Relaxed structures from a DFT study of these cases:
- tetrakis(dimethylamido)hafnium adsorbed on a full inhibitor layer of bis(dimethylamino)dimethylsilane (bound by SiMe2(NMe2)2 + H* → SiC4H12N* + C2H7N; 2.0 per nm²) on β-Si3N4(0001) with 6.0 OH and 6.0 NH per nm²
- the reaction O-H* + Hf(NMe2)4 → O-Hf(NMe2)3* + HNMe2 (Hf(NMe2)4 = tetrakis(dimethylamido)hafnium) at a full inhibitor layer of bis(dimethylamino)dimethylsilane (bound by SiMe2(NMe2)2 + H* → SiC4H12N* + C2H7N; 2.0 per nm²) on β-Si3N4(0001) with 6.0 OH and 6.0 NH per nm²
- the reaction O-[C4H12NSi]* + Hf(NMe2)4 → O-Hf(NMe2)3* + [C4H12NSi]NMe2 (Hf(NMe2)4 = tetrakis(dimethylamido)hafnium) at a full inhibitor layer of bis(dimethylamino)dimethylsilane (bound by SiMe2(NMe2)2 + H* → SiC4H12N* + C2H7N; 2.0 per nm²) on β-Si3N4(0001) with 6.0 OH and 6.0 NH per nm²
- the reaction N-H* + Hf(NMe2)4 → N-Hf(NMe2)3* + HNMe2 (Hf(NMe2)4 = tetrakis(dimethylamido)hafnium) at a full inhibitor layer of bis(dimethylamino)dimethylsilane (bound by SiMe2(NMe2)2 + H* → SiC4H12N* + C2H7N; 2.0 per nm²) on β-Si3N4(0001) with 6.0 OH and 6.0 NH per nm²
- tetrakis(dimethylamido)hafnium adsorbed on a full inhibitor layer of bis(dimethylamino)dimethylsilane (bound by SiMe2(NMe2)2 + H* → SiC4H12N* + C2H7N; 2.0 per nm²), less one molecule per cell, on β-Si3N4(0001) with 6.0 OH and 6.0 NH per nm²
- the reaction O-H* + Hf(NMe2)4 → O-Hf(NMe2)3* + HNMe2 (Hf(NMe2)4 = tetrakis(dimethylamido)hafnium) at a full inhibitor layer of bis(dimethylamino)dimethylsilane (bound by SiMe2(NMe2)2 + H* → SiC4H12N* + C2H7N; 2.0 per nm²), less one molecule per cell, on β-Si3N4(0001) with 6.0 OH and 6.0 NH per nm²
- the reaction N-H* + Hf(NMe2)4 → N-Hf(NMe2)3* + HNMe2 (Hf(NMe2)4 = tetrakis(dimethylamido)hafnium) at a full inhibitor layer of bis(dimethylamino)dimethylsilane (bound by SiMe2(NMe2)2 + H* → SiC4H12N* + C2H7N; 2.0 per nm²), less one molecule per cell, on β-Si3N4(0001) with 6.0 OH and 6.0 NH per nm²
- the reaction O-[C4H12NSi]* + Hf(NMe2)4 → O-Hf(NMe2)3* + [C4H12NSi]NMe2 (Hf(NMe2)4 = tetrakis(dimethylamido)hafnium) at a full inhibitor layer of bis(dimethylamino)dimethylsilane (bound by SiMe2(NMe2)2 + H* → SiC4H12N* + C2H7N; 2.0 per nm²), less one molecule per cell, on β-Si3N4(0001) with 6.0 OH and 6.0 NH per nm²

They can include metastable forms and reference structures, such as a clean host or a free molecule. Learned potentials proposed many of the starting structures, and made any amorphous part.

A slab (C8H58N62O9Si47), relaxed in r2SCAN+rVV10 with the first 60 atoms held:
184
Lattice="13.1581 0 0 -6.5791 11.3953 0 0 0 25" pbc="T T F"
H 10.907 0.976 6
H 6.859 1.361 6
H 1.971 1.461 6
H 4.328 4.775 6
H 0.28 5.159 6
H 8.55 5.26 6
H -2.251 8.573 6
H 6.859 8.958 6
H 1.971 9.058 6
H 4.546 1.866 6.36
H -0.657 2.727 6.36
H 9.269 3.005 6.359
H -2.033 5.664 6.36
H 5.922 6.525 6.36
H 2.689 6.803 6.359
H 4.546 9.463 6.36
H -0.657 10.323 6.36
H -3.89 10.602 6.359
N 8.772 0 7.197
Si 10.487 0.212 7.197
Si 7.731 1.379 7.197
Si 1.52 2.207 7.197
N -0.203 2.392 7.197
N 4.609 2.426 7.197
N 8.752 2.779 7.197
N 2.193 3.798 7.197
Si 3.908 4.011 7.197
Si 1.152 5.177 7.197
Si 8.099 6.006 7.197
N -1.97 6.225 7.197
N 6.376 6.191 7.197
N 2.173 6.577 7.197
N -4.386 7.597 7.197
Si -2.672 7.809 7.197
Si 7.731 8.975 7.197
Si 1.52 9.804 7.197
N -0.203 9.989 7.197
N 4.609 10.023 7.197
N -4.406 10.375 7.197
N 4.386 0 8.649
N 10.985 1.02 8.649
N 1.97 1.372 8.649
N 6.783 1.406 8.649
Si 5.059 1.591 8.649
Si -1.152 2.42 8.649
Si 9.251 3.586 8.649
N -2.193 3.799 8.649
N 4.406 4.818 8.649
N 0.203 5.205 8.649
N 8.549 5.171 8.649
Si -1.52 5.389 8.649
Si 5.427 6.218 8.649
Si 2.672 7.384 8.649
N 4.386 7.597 8.649
N -2.173 8.617 8.649
N 1.97 8.969 8.649
N 6.782 9.003 8.649
Si 5.059 9.188 8.649
Si -1.152 10.017 8.649
Si -3.908 11.183 8.649
N 8.771 -0.001 10.113
Si 10.489 0.2 10.098
Si 7.737 1.386 10.103
Si 1.505 2.211 10.093
N -0.221 2.395 10.095
N 4.619 2.412 10.101
N 8.76 2.79 10.098
N 2.19 3.8 10.118
Si 3.91 3.999 10.102
Si 1.16 5.192 10.099
Si 8.085 6.007 10.094
N -1.961 6.211 10.102
N 6.359 6.188 10.099
N 2.187 6.59 10.098
N 8.771 7.596 10.117
Si -2.669 7.797 10.098
Si 7.738 8.986 10.101
Si 1.51 9.805 10.096
N -0.218 9.988 10.099
N 4.622 10.011 10.101
N -4.394 10.385 10.096
N 10.968 1.014 11.548
N 1.963 1.38 11.534
N 8.548 5.181 11.537
N 1.974 8.981 11.538
N 6.801 1.417 11.558
Si 5.082 1.585 11.565
Si -1.163 2.405 11.557
Si 9.244 3.601 11.556
N 4.391 4.806 11.556
N 0.221 5.231 11.552
Si -1.498 5.384 11.564
Si 5.417 6.199 11.563
Si 2.673 7.405 11.558
N -2.181 8.603 11.555
N 6.802 9.016 11.556
Si 5.081 9.186 11.568
Si -1.155 10.003 11.565
Si -3.909 11.202 11.551
N 10.962 3.799 11.665
N 4.392 7.596 11.665
N -2.193 11.391 11.658
N -0.139 2.418 12.911
N 4.577 2.456 12.949
N 6.439 6.191 12.926
N -0.142 9.976 12.928
Si 10.474 0.226 13.008
Si 7.711 1.352 13.038
Si 1.542 2.216 12.994
N 8.743 2.741 12.974
Si 3.902 4.015 13.017
Si 1.149 5.147 13.02
Si 8.119 6.012 12.998
N -2.003 6.249 12.979
N 2.176 6.529 12.961
Si -2.689 7.821 13.002
Si 7.715 8.953 13.028
Si 1.544 9.814 13.004
N 4.584 10.066 12.953
N -4.409 10.334 12.964
N 8.774 0.001 13.138
N 2.199 3.794 13.163
N -4.384 7.593 13.152
H 9.533 2.631 13.608
H -2.489 5.621 13.618
H 2.943 6.463 13.627
H -3.616 10.242 13.597
H 4.305 1.834 13.703
H -0.57 2.815 13.735
H 4.282 9.445 13.698
H 5.995 6.556 13.759
H -0.608 10.217 13.794
H 1.845 0.393 14.122
H 8.483 4.21 14.143
H -0.546 5.799 14.21
H 1.815 8.036 14.228
O 10.945 1.107 14.295
O 2.002 1.341 14.301
O 4.379 4.867 14.32
O 0.185 5.169 14.34
O 8.651 5.161 14.299
O -2.217 8.721 14.311
O 2.034 8.978 14.327
O 6.813 1.324 14.395
O 6.811 8.932 14.384
H 6.308 9.732 14.632
H 6.309 2.113 14.675
H -2.736 8.515 15.094
H 0.374 2.189 15.841
H 3.49 2.193 15.823
Si 11.346 0.996 15.889
Si 4.736 4.702 15.92
H -0.973 3.314 16.006
H 7.014 5.7 15.956
H 5.768 6.936 15.97
H 3.617 9.835 15.951
H 4.8 1.07 16.205
N 5.362 3.101 16.22
N 5.473 10.826 16.201
C -0.6 2.333 16.312
C 4.371 2.05 16.448
C 6.033 5.951 16.363
H 4.976 8.788 16.367
H 8.973 0.557 16.459
H 2.343 4.354 16.478
C 4.526 9.768 16.552
H 0.839 0.079 16.685
H 9.399 2.246 16.695
H 2.81 6.033 16.698
C 9.757 1.222 16.827
C 3.145 5.002 16.84
H 7.281 3.655 16.895
H 7.137 9.738 16.866
H 6.917 1.933 16.999
C 6.69 10.728 17.002
C 6.497 2.934 17.124
H -0.445 2.372 17.394
H 6.127 6.048 17.447
H 4.039 2.02 17.497
H 4.235 9.806 17.612
H 9.881 1.051 17.9
H 3.259 4.836 17.914
H 6.499 10.864 18.078
H 6.214 3.051 18.181

A slab (C8H58N62O9Si47), relaxed in r2SCAN+rVV10 with the first 60 atoms held:
184
Lattice="13.1581 0 0 -6.5791 11.3953 0 0 0 25" pbc="T T F"
H 10.907 0.976 6
H 6.859 1.361 6
H 1.971 1.461 6
H 4.328 4.775 6
H 0.28 5.159 6
H 8.55 5.26 6
H -2.251 8.573 6
H 6.859 8.958 6
H 1.971 9.058 6
H 4.546 1.866 6.36
H -0.657 2.727 6.36
H 9.269 3.005 6.359
H -2.033 5.664 6.36
H 5.922 6.525 6.36
H 2.689 6.803 6.359
H 4.546 9.463 6.36
H -0.657 10.323 6.36
H -3.89 10.602 6.359
N 8.772 0 7.197
Si 10.487 0.212 7.197
Si 7.731 1.379 7.197
Si 1.52 2.207 7.197
N -0.203 2.392 7.197
N 4.609 2.426 7.197
N 8.752 2.779 7.197
N 2.193 3.798 7.197
Si 3.908 4.011 7.197
Si 1.152 5.177 7.197
Si 8.099 6.006 7.197
N -1.97 6.225 7.197
N 6.376 6.191 7.197
N 2.173 6.577 7.197
N -4.386 7.597 7.197
Si -2.672 7.809 7.197
Si 7.731 8.975 7.197
Si 1.52 9.804 7.197
N -0.203 9.989 7.197
N 4.609 10.023 7.197
N -4.406 10.375 7.197
N 4.386 0 8.649
N 10.985 1.02 8.649
N 1.97 1.372 8.649
N 6.783 1.406 8.649
Si 5.059 1.591 8.649
Si -1.152 2.42 8.649
Si 9.251 3.586 8.649
N -2.193 3.799 8.649
N 4.406 4.818 8.649
N 0.203 5.205 8.649
N 8.549 5.171 8.649
Si -1.52 5.389 8.649
Si 5.427 6.218 8.649
Si 2.672 7.384 8.649
N 4.386 7.597 8.649
N -2.173 8.617 8.649
N 1.97 8.969 8.649
N 6.782 9.003 8.649
Si 5.059 9.188 8.649
Si -1.152 10.017 8.649
Si -3.908 11.183 8.649
N 8.77 -0.001 10.113
Si 10.489 0.2 10.098
Si 7.737 1.387 10.103
Si 1.505 2.21 10.093
N -0.221 2.395 10.095
N 4.619 2.412 10.101
N 8.76 2.79 10.098
N 2.19 3.8 10.12
Si 3.91 3.998 10.102
Si 1.16 5.192 10.099
Si 8.085 6.007 10.094
N -1.961 6.211 10.102
N 6.359 6.189 10.099
N 2.186 6.59 10.098
N 8.771 7.596 10.118
Si -2.669 7.797 10.098
Si 7.738 8.986 10.101
Si 1.51 9.805 10.096
N -0.218 9.988 10.099
N 4.622 10.011 10.101
N -4.394 10.385 10.097
N 10.968 1.014 11.547
N 1.963 1.379 11.534
N 8.546 5.181 11.538
N 1.973 8.981 11.538
N 6.8 1.418 11.558
Si 5.081 1.585 11.566
Si -1.163 2.405 11.558
Si 9.244 3.601 11.556
N 4.393 4.805 11.556
N 0.221 5.233 11.552
Si -1.499 5.383 11.564
Si 5.417 6.2 11.563
Si 2.673 7.405 11.558
N -2.18 8.603 11.555
N 6.802 9.017 11.556
Si 5.081 9.187 11.569
Si -1.155 10.004 11.565
Si -3.909 11.202 11.553
N 10.962 3.799 11.665
N 4.392 7.597 11.665
N -2.193 11.391 11.659
N -0.139 2.418 12.911
N 6.438 6.195 12.926
N -0.141 9.981 12.927
Si 10.475 0.227 13.007
Si 7.712 1.351 13.037
Si 1.542 2.216 12.994
N 4.578 2.457 12.951
N 8.742 2.741 12.974
Si 3.902 4.016 13.018
Si 1.149 5.148 13.021
Si 8.118 6.013 12.998
N -2.006 6.246 12.979
N 2.179 6.528 12.961
Si -2.69 7.82 13.001
Si 7.715 8.953 13.029
Si 1.545 9.813 13.004
N 4.583 10.067 12.953
N -4.409 10.334 12.967
N 8.775 0.001 13.139
N 2.199 3.794 13.163
N -4.385 7.593 13.152
H 9.532 2.631 13.608
H -2.498 5.617 13.614
H 2.947 6.461 13.625
H -3.616 10.236 13.599
H 4.297 1.835 13.702
H -0.57 2.817 13.735
H 4.285 9.447 13.699
H 5.996 6.569 13.756
H -0.608 10.216 13.794
H 1.85 0.392 14.121
H 8.478 4.211 14.145
H -0.554 5.798 14.198
H 1.817 8.033 14.223
O 10.943 1.112 14.293
O 2.006 1.341 14.3
O 4.378 4.872 14.317
O 0.182 5.176 14.337
O 8.648 5.162 14.3
O -2.211 8.721 14.306
O 2.032 8.976 14.326
O 6.811 1.328 14.393
O 6.808 8.932 14.384
H 6.298 2.117 14.648
H 6.311 9.734 14.634
H -2.686 8.481 15.108
H 0.364 2.207 15.847
H 3.471 2.207 15.847
Si 11.342 1 15.887
Si 4.717 4.718 15.923
H 6.99 5.731 15.949
H 3.62 9.839 15.935
H -0.994 3.322 16.005
H 5.733 6.955 15.979
H 4.79 1.09 16.212
N 5.339 3.123 16.244
N 5.473 10.832 16.198
C -0.613 2.345 16.314
H 2.314 4.386 16.449
C 6.01 5.971 16.364
H 4.976 8.795 16.366
H 8.97 0.551 16.461
C 4.357 2.064 16.467
C 4.524 9.774 16.543
H 0.837 0.086 16.688
H 9.386 2.243 16.692
H 2.787 6.064 16.664
C 9.751 1.221 16.826
C 3.115 5.031 16.817
H 7.261 3.686 16.9
H 7.135 9.745 16.87
H 6.913 1.959 16.988
C 6.687 10.735 17.004
C 6.487 2.955 17.13
H -0.463 2.387 17.396
H 6.111 6.064 17.449
H 4.031 2.021 17.517
H 4.222 9.815 17.601
H 9.877 1.053 17.898
H 3.213 4.873 17.894
H 6.491 10.872 18.078
H 6.216 3.058 18.192

A slab (C16H82HfN66O9Si47), relaxed in r2SCAN+rVV10 with the first 60 atoms held:
221
Lattice="13.1581 0 0 -6.5791 11.3953 0 0 0 30" pbc="T T F"
H 10.907 0.976 6
H 6.859 1.361 6
H 1.971 1.461 6
H 4.328 4.775 6
H 0.28 5.159 6
H 8.55 5.26 6
H -2.251 8.573 6
H 6.859 8.958 6
H 1.971 9.058 6
H 4.546 1.866 6.36
H -0.657 2.727 6.36
H 9.269 3.005 6.359
H -2.033 5.664 6.36
H 5.922 6.525 6.36
H 2.689 6.803 6.359
H 4.546 9.463 6.36
H -0.657 10.323 6.36
H -3.89 10.602 6.359
N 8.772 0 7.197
Si 10.487 0.212 7.197
Si 7.731 1.379 7.197
Si 1.52 2.207 7.197
N -0.203 2.392 7.197
N 4.609 2.426 7.197
N 8.752 2.779 7.197
N 2.193 3.798 7.197
Si 3.908 4.011 7.197
Si 1.152 5.177 7.197
Si 8.099 6.006 7.197
N -1.97 6.225 7.197
N 6.376 6.191 7.197
N 2.173 6.577 7.197
N -4.386 7.597 7.197
Si -2.672 7.809 7.197
Si 7.731 8.975 7.197
Si 1.52 9.804 7.197
N -0.203 9.989 7.197
N 4.609 10.023 7.197
N -4.406 10.375 7.197
N 4.386 0 8.649
N 10.985 1.02 8.649
N 1.97 1.372 8.649
N 6.783 1.406 8.649
Si 5.059 1.591 8.649
Si -1.152 2.42 8.649
Si 9.251 3.586 8.649
N -2.193 3.799 8.649
N 4.406 4.818 8.649
N 0.203 5.205 8.649
N 8.549 5.171 8.649
Si -1.52 5.389 8.649
Si 5.427 6.218 8.649
Si 2.672 7.384 8.649
N 4.386 7.597 8.649
N -2.173 8.617 8.649
N 1.97 8.969 8.649
N 6.782 9.003 8.649
Si 5.059 9.188 8.649
Si -1.152 10.017 8.649
Si -3.908 11.183 8.649
N 8.771 0.001 10.116
Si 10.49 0.203 10.103
Si 7.74 1.389 10.101
Si 1.506 2.207 10.09
N -0.22 2.395 10.094
N 4.624 2.409 10.104
N 8.764 2.792 10.1
N 2.19 3.796 10.118
Si 3.911 3.994 10.097
Si 1.157 5.186 10.097
Si 8.091 6.011 10.096
N -1.959 6.213 10.108
N 6.363 6.191 10.093
N 2.185 6.583 10.09
N -4.383 7.6 10.127
Si -2.66 7.804 10.132
Si 7.745 8.987 10.089
Si 1.504 9.808 10.086
N -0.223 9.982 10.104
N 4.618 10.013 10.098
N -4.385 10.382 10.094
N 1.971 1.371 11.525
N 4.396 4.804 11.546
N 8.545 5.184 11.543
Si 2.675 7.401 11.539
N 1.979 8.979 11.515
N 6.798 9.028 11.532
N 10.984 1.007 11.561
N 6.81 1.412 11.561
Si 5.09 1.576 11.566
Si -1.161 2.412 11.557
Si 9.248 3.607 11.559
N 0.219 5.232 11.551
Si -1.504 5.399 11.582
Si 5.418 6.201 11.552
N 4.389 7.596 11.648
N -2.179 8.59 11.612
Si 5.08 9.182 11.554
Si -1.152 9.979 11.583
Si -3.895 11.193 11.551
N -2.194 3.803 11.669
N -2.178 11.382 11.669
N -0.13 2.417 12.903
N 6.431 6.217 12.911
N 2.194 6.52 12.948
N -0.117 9.966 12.941
Si 10.505 0.224 13.031
Si 7.728 1.343 13.034
Si 1.549 2.216 12.976
N 4.587 2.45 12.95
N 8.75 2.735 12.97
Si 3.906 4.007 12.998
Si 1.154 5.144 13.007
Si 8.111 6.021 13.002
N -1.998 6.25 13.001
Si 7.724 8.933 12.986
Si 1.572 9.808 12.981
N 4.592 10.039 12.973
N -4.396 10.318 12.96
N 2.203 3.791 13.141
Si -2.65 7.843 13.146
N -4.383 7.592 13.183
N 2.221 11.39 13.155
H 9.525 2.665 13.625
H 2.989 6.406 13.574
H 4.087 9.408 13.598
H -3.594 10.187 13.579
H 4.275 1.828 13.69
H -0.561 2.791 13.737
H -2.408 5.605 13.673
H 5.982 6.569 13.747
H -0.583 10.248 13.796
H 1.875 0.394 14.081
H 8.363 4.195 14.143
H 1.983 7.97 14.059
O 2.184 8.916 14.211
H 6.006 9.59 14.173
O 11.022 1.051 14.329
O 2.031 1.342 14.272
O 4.372 4.865 14.298
O 8.544 5.14 14.317
H -0.455 5.861 14.328
O 6.742 8.96 14.299
O 6.826 1.318 14.392
O 0.224 5.167 14.35
O -2.271 8.618 14.51
H 6.286 2.094 14.623
H -4.53 8.785 15.413
H 0.078 8.928 15.398
H -0.494 3.323 15.695
H -2.058 4.874 15.727
H 0.765 10.525 15.732
H 3.331 10.245 15.763
Si 11.224 1.3 15.946
H 3.538 2.005 15.865
Si 4.555 4.647 15.922
H -3.778 11.044 15.864
H 6.658 5.914 15.985
H -5.544 10.799 15.987
H 0.467 1.899 16.074
H 9.437 3.037 16.069
H -3.328 6.042 16.053
H 5.259 6.972 16.135
H 8.796 1.403 16.222
C 0.389 9.604 16.202
H 4.953 1.031 16.305
C -0.48 2.402 16.282
N 5.291 3.112 16.271
H 2.174 4.051 16.268
N -4.358 9.081 16.373
C -4.571 10.537 16.413
C 4.417 1.966 16.509
C 9.624 2.055 16.513
C -2.415 5.6 16.474
H 2.45 5.769 16.482
C 5.677 6.014 16.455
C 2.871 4.781 16.685
Hf -2.147 8.494 16.706
H 1.24 9.123 16.707
C 3.883 10.198 16.701
N 4.944 11.191 16.746
H 0.245 5.345 16.835
N -1.435 6.609 16.784
H 6.801 8.578 16.815
H 4.297 9.184 16.789
H 7.159 3.859 16.908
H 6.963 2.115 17.029
H 7.995 7.306 17.15
N -0.707 9.859 17.109
C 6.45 3.069 17.153
C 7.805 8.377 17.193
H -0.488 2.714 17.331
H -2.714 5.016 17.361
H -4.543 10.873 17.447
C -0.266 6.089 17.45
H 5.818 6.056 17.537
H 3.158 10.329 17.519
H 4.07 1.925 17.555
H 9.594 2.179 17.599
H 0.439 6.897 17.665
H 2.901 4.647 17.77
H 6.833 0.132 17.949
H -0.161 0.505 18.074
C 5.574 11.213 18.056
H 6.173 3.162 18.215
H 7.894 8.699 18.226
H 5.949 10.216 18.308
C -0.25 10.6 18.257
H -0.527 5.611 18.409
N -2.766 8.41 18.706
H 0.48 10.02 18.845
H 11.453 0.11 18.856
H -3.113 10.486 18.865
H -1.07 10.869 18.918
H -2.544 6.35 19.043
C -2.898 7.246 19.548
C -3.196 9.568 19.453
H -3.948 7.07 19.85
H -4.244 9.494 19.804
H -2.586 9.714 20.36
H -2.325 7.354 20.484

A slab (C14H75HfN65O9Si47), relaxed in r2SCAN+rVV10 with the first 60 atoms held:
211
Lattice="13.1581 0 0 -6.5791 11.3953 0 0 0 30" pbc="T T F"
H 10.907 0.976 6
H 6.859 1.361 6
H 1.971 1.461 6
H 4.328 4.775 6
H 0.28 5.159 6
H 8.55 5.26 6
H -2.251 8.573 6
H 6.859 8.958 6
H 1.971 9.058 6
H 4.546 1.866 6.36
H -0.657 2.727 6.36
H 9.269 3.005 6.359
H -2.033 5.664 6.36
H 5.922 6.525 6.36
H 2.689 6.803 6.359
H 4.546 9.463 6.36
H -0.657 10.323 6.36
H -3.89 10.602 6.359
N 8.772 0 7.197
Si 10.487 0.212 7.197
Si 7.731 1.379 7.197
Si 1.52 2.207 7.197
N -0.203 2.392 7.197
N 4.609 2.426 7.197
N 8.752 2.779 7.197
N 2.193 3.798 7.197
Si 3.908 4.011 7.197
Si 1.152 5.177 7.197
Si 8.099 6.006 7.197
N -1.97 6.225 7.197
N 6.376 6.191 7.197
N 2.173 6.577 7.197
N -4.386 7.597 7.197
Si -2.672 7.809 7.197
Si 7.731 8.975 7.197
Si 1.52 9.804 7.197
N -0.203 9.989 7.197
N 4.609 10.023 7.197
N -4.406 10.375 7.197
N 4.386 0 8.649
N 10.985 1.02 8.649
N 1.97 1.372 8.649
N 6.783 1.406 8.649
Si 5.059 1.591 8.649
Si -1.152 2.42 8.649
Si 9.251 3.586 8.649
N -2.193 3.799 8.649
N 4.406 4.818 8.649
N 0.203 5.205 8.649
N 8.549 5.171 8.649
Si -1.52 5.389 8.649
Si 5.427 6.218 8.649
Si 2.672 7.384 8.649
N 4.386 7.597 8.649
N -2.173 8.617 8.649
N 1.97 8.969 8.649
N 6.782 9.003 8.649
Si 5.059 9.188 8.649
Si -1.152 10.017 8.649
Si -3.908 11.183 8.649
N 8.772 0.001 10.122
Si 10.492 0.201 10.105
Si 7.738 1.389 10.1
Si 1.507 2.208 10.093
N -0.22 2.393 10.097
N 4.621 2.411 10.105
N 8.765 2.788 10.096
N 2.19 3.798 10.123
Si 3.911 3.997 10.1
Si 1.158 5.188 10.098
Si 8.088 6.009 10.093
N -1.962 6.21 10.104
N 6.361 6.191 10.095
N 2.186 6.586 10.093
N -4.387 7.598 10.12
Si -2.666 7.799 10.107
Si 7.74 8.987 10.099
Si 1.507 9.808 10.091
N -0.219 9.992 10.099
N 4.621 10.01 10.104
N -4.391 10.386 10.096
N 1.972 1.379 11.533
N 8.549 5.179 11.535
Si 2.674 7.402 11.546
N 1.974 8.979 11.529
N 10.981 1.003 11.564
N 6.803 1.422 11.557
Si 5.083 1.586 11.572
Si -1.16 2.405 11.56
Si 9.248 3.601 11.554
N 4.398 4.803 11.551
N 0.219 5.23 11.552
Si -1.502 5.389 11.571
Si 5.419 6.203 11.558
N -2.175 8.599 11.563
N 6.803 9.026 11.554
Si 5.085 9.184 11.567
Si -1.156 9.998 11.567
Si -3.906 11.196 11.555
N -2.193 3.799 11.668
N 4.389 7.597 11.658
N -2.189 11.393 11.668
N -0.133 2.413 12.911
N 6.44 6.211 12.913
N -0.129 10 12.924
Si 10.497 0.225 13.036
Si 7.728 1.336 13.025
Si 1.544 2.213 12.992
N 4.586 2.456 12.98
N 8.753 2.724 12.96
Si 3.905 4.028 13.018
Si 1.149 5.144 13.015
Si 8.117 6.015 12.993
N -1.997 6.252 12.99
N 2.187 6.522 12.952
Si 7.729 8.935 13.023
Si 1.551 9.806 12.993
N 4.587 10.043 12.982
N -4.4 10.321 12.963
Si -2.665 7.842 13.05
N 2.202 3.791 13.161
N -4.373 7.586 13.155
N 2.214 11.384 13.173
H 9.53 2.65 13.614
H -2.479 5.621 13.631
H 2.98 6.415 13.584
H 4.126 9.409 13.634
H -3.611 10.22 13.601
H 4.151 1.828 13.655
H -0.572 2.77 13.748
H 5.997 6.561 13.752
H -0.589 10.3 13.775
H 1.85 0.395 14.137
H 8.393 4.19 14.133
H 1.893 7.962 14.078
H -0.542 5.817 14.21
O 10.994 1.086 14.322
O 2.034 1.343 14.29
H 6.11 2.036 14.35
O 4.364 4.932 14.285
O 8.587 5.135 14.295
O 0.191 5.186 14.338
O -2.219 8.702 14.348
O 2.062 8.91 14.265
H 6.073 9.613 14.284
O 6.791 1.345 14.365
O 6.776 8.946 14.352
H -0.573 3.379 15.711
H 3.316 10.278 15.693
Si 11.172 1.334 15.944
Si 4.532 4.907 15.933
H -2.144 5.04 15.983
H 6.807 5.924 15.982
H 5.548 7.15 15.966
H 0.562 9.166 16.023
H 0.407 1.964 16.092
H 3.173 2.474 16.063
H 9.417 3.102 16.073
H -3.454 6.219 16.077
H -3.657 10.915 16.104
H 4.512 1.335 16.227
H 8.724 1.487 16.193
H -5.366 10.443 16.169
C -0.548 2.455 16.295
H 2.081 4.679 16.269
H 2.566 6.366 16.29
C 5.816 6.169 16.37
Hf -2.213 8.65 16.368
H 0.777 10.868 16.415
C 9.571 2.106 16.499
N 5.041 3.36 16.471
H 4.463 9.174 16.463
C 4.091 2.274 16.615
C 2.862 5.362 16.613
C -2.604 5.799 16.631
C 3.951 10.14 16.568
C -4.424 10.441 16.733
N 4.909 11.22 16.711
C 0.417 9.909 16.815
H 6.719 2.166 16.851
H 7.009 3.897 16.984
N -1.665 6.83 17.02
N -4.019 9.1 17.112
C 6.28 3.112 17.181
H 0.011 5.564 17.171
N -0.966 9.973 17.235
H -0.565 2.762 17.345
H 7.196 8.349 17.388
H 3.288 10.066 17.442
H -3.022 5.273 17.504
H 5.895 6.276 17.455
H 9.538 2.212 17.587
H 1.075 9.622 17.65
H -4.546 11.097 17.609
H 3.827 2.096 17.669
H 2.862 5.355 17.706
C -0.537 6.311 17.759
C 8.159 8.412 17.911
H 0.155 7.117 18.014
C 5.566 11.175 18.003
H -0.24 0.544 18.076
H 8.493 7.396 18.129
H 6.047 10.203 18.146
H 5.784 0.47 18.161
H 6.125 3.048 18.27
C -1.16 10.851 18.365
H -2.218 10.916 18.624
H -0.859 5.831 18.694
H 4.858 11.316 18.836
H 7.988 8.925 18.87
H -0.616 10.482 19.248
